Relaxed structures from a DFT study of these cases:
- Ag in place of one Cu atom 1.0 Å below the Al-terminated θ-CuAl2(001) surface
- Ag in place of one Cu atom 3.5 Å below the Al-terminated θ-CuAl2(001) surface

They can include metastable forms, forms that only their symmetry keeps from distorting, and reference structures, such as a clean host or a free molecule. Many lattices were held, and may come from another functional. Learned potentials proposed many of the starting structures, and made any amorphous part.

A slab (1 Ag, 48 Al and 19 Cu atoms), relaxed in rev-vdW-DF2 with the first 24 atoms held:
68
Lattice="8.5418 0 0 0 8.5418 0 0 0 25.7" pbc="T T F"
Al 2.135 0.783 5.5
Al 5.054 2.135 5.5
Al 7.758 2.135 5.5
Al 2.135 3.488 5.5
Al 6.406 5.054 5.5
Al 0.783 6.406 5.5
Al 3.488 6.406 5.5
Al 6.406 7.758 5.5
Cu 0 0 6.717
Cu 4.271 0 6.717
Cu 0 4.271 6.717
Cu 4.271 4.271 6.717
Al 6.406 0.783 7.934
Al 0.783 2.135 7.934
Al 3.488 2.135 7.934
Al 6.406 3.488 7.934
Al 2.135 5.054 7.934
Al 5.054 6.406 7.934
Al 7.758 6.406 7.934
Al 2.135 7.758 7.934
Cu 0 0 9.15
Cu 4.271 0 9.15
Cu 0 4.271 9.15
Cu 4.271 4.271 9.15
Al 2.129 0.785 10.347
Al 5.055 2.143 10.347
Al 3.487 6.4 10.348
Al 6.413 7.758 10.348
Al 7.77 2.142 10.372
Al 2.129 3.501 10.372
Al 6.413 5.043 10.372
Al 0.771 6.4 10.372
Cu 4.271 0.001 11.537
Cu 0 0.001 11.562
Cu 0 4.272 11.596
Cu 4.271 4.272 11.562
Al 6.415 0.798 12.722
Al 3.474 2.145 12.723
Al 5.068 6.399 12.722
Al 2.128 7.746 12.722
Al 0.759 2.149 12.794
Al 6.419 3.514 12.795
Al 2.123 5.031 12.793
Al 7.784 6.395 12.794
Cu 4.271 0.001 13.914
Cu 0 0.001 13.985
Cu 4.271 4.272 13.985
Cu 0 4.273 14.086
Al 2.142 0.806 15.092
Al 5.076 2.131 15.093
Al 3.467 6.413 15.092
Al 6.401 7.74 15.092
Al 7.769 2.111 15.216
Al 2.162 3.499 15.215
Al 6.38 5.046 15.216
Al 0.774 6.434 15.216
Cu 4.271 0.001 16.332
Cu 0 0.002 16.475
Cu 4.27 4.272 16.474
Ag 8.541 4.273 16.834
Al 6.356 0.652 17.481
Al 1.013 1.986 17.503
Al 3.623 2.086 17.482
Al 6.254 3.262 17.507
Al 2.287 5.286 17.504
Al 4.917 6.457 17.483
Al 7.527 6.561 17.504
Al 2.186 7.896 17.483

A slab (1 Ag, 48 Al and 19 Cu atoms), relaxed in rev-vdW-DF2 with the first 24 atoms held:
68
Lattice="8.5418 0 0 0 8.5418 0 0 0 25.7" pbc="T T F"
Al 2.135 0.783 5.5
Al 5.054 2.135 5.5
Al 7.758 2.135 5.5
Al 2.135 3.488 5.5
Al 6.406 5.054 5.5
Al 0.783 6.406 5.5
Al 3.488 6.406 5.5
Al 6.406 7.758 5.5
Cu 0 0 6.717
Cu 4.271 0 6.717
Cu 0 4.271 6.717
Cu 4.271 4.271 6.717
Al 6.406 0.783 7.934
Al 0.783 2.135 7.934
Al 3.488 2.135 7.934
Al 6.406 3.488 7.934
Al 2.135 5.054 7.934
Al 5.054 6.406 7.934
Al 7.758 6.406 7.934
Al 2.135 7.758 7.934
Cu 0 0 9.15
Cu 4.271 0 9.15
Cu 0 4.271 9.15
Cu 4.271 4.271 9.15
Al 2.136 0.784 10.37
Al 5.043 2.135 10.364
Al 7.758 2.137 10.371
Al 2.134 3.499 10.364
Al 6.408 5.043 10.363
Al 0.783 6.406 10.371
Al 3.498 6.408 10.363
Al 6.405 7.758 10.37
Cu 0 0.001 11.548
Cu 4.27 0.001 11.564
Cu 0 4.272 11.564
Cu 4.271 4.272 11.564
Al 6.362 0.794 12.738
Al 0.792 2.181 12.74
Al 7.747 6.363 12.739
Al 2.179 7.75 12.739
Al 3.488 2.129 12.757
Al 6.414 3.491 12.758
Al 2.128 5.053 12.758
Al 5.051 6.415 12.757
Cu 4.27 0.002 14.013
Cu 0.001 4.273 14.014
Cu 4.272 4.272 13.971
Ag 8.541 0.001 14.092
Al 5.06 2.137 15.161
Al 2.135 3.487 15.162
Al 6.408 5.057 15.163
Al 3.484 6.408 15.162
Al 2.21 0.799 15.277
Al 7.746 2.213 15.278
Al 0.797 6.333 15.277
Al 6.33 7.744 15.275
Cu 4.271 4.272 16.422
Cu 4.271 0.002 16.542
Cu 0 4.274 16.545
Cu 0.001 0.003 16.701
Al 6.377 0.928 17.49
Al 0.927 2.167 17.492
Al 3.563 2.172 17.523
Al 6.372 3.563 17.525
Al 2.171 4.981 17.523
Al 4.978 6.373 17.523
Al 7.613 6.381 17.491
Al 2.165 7.617 17.491
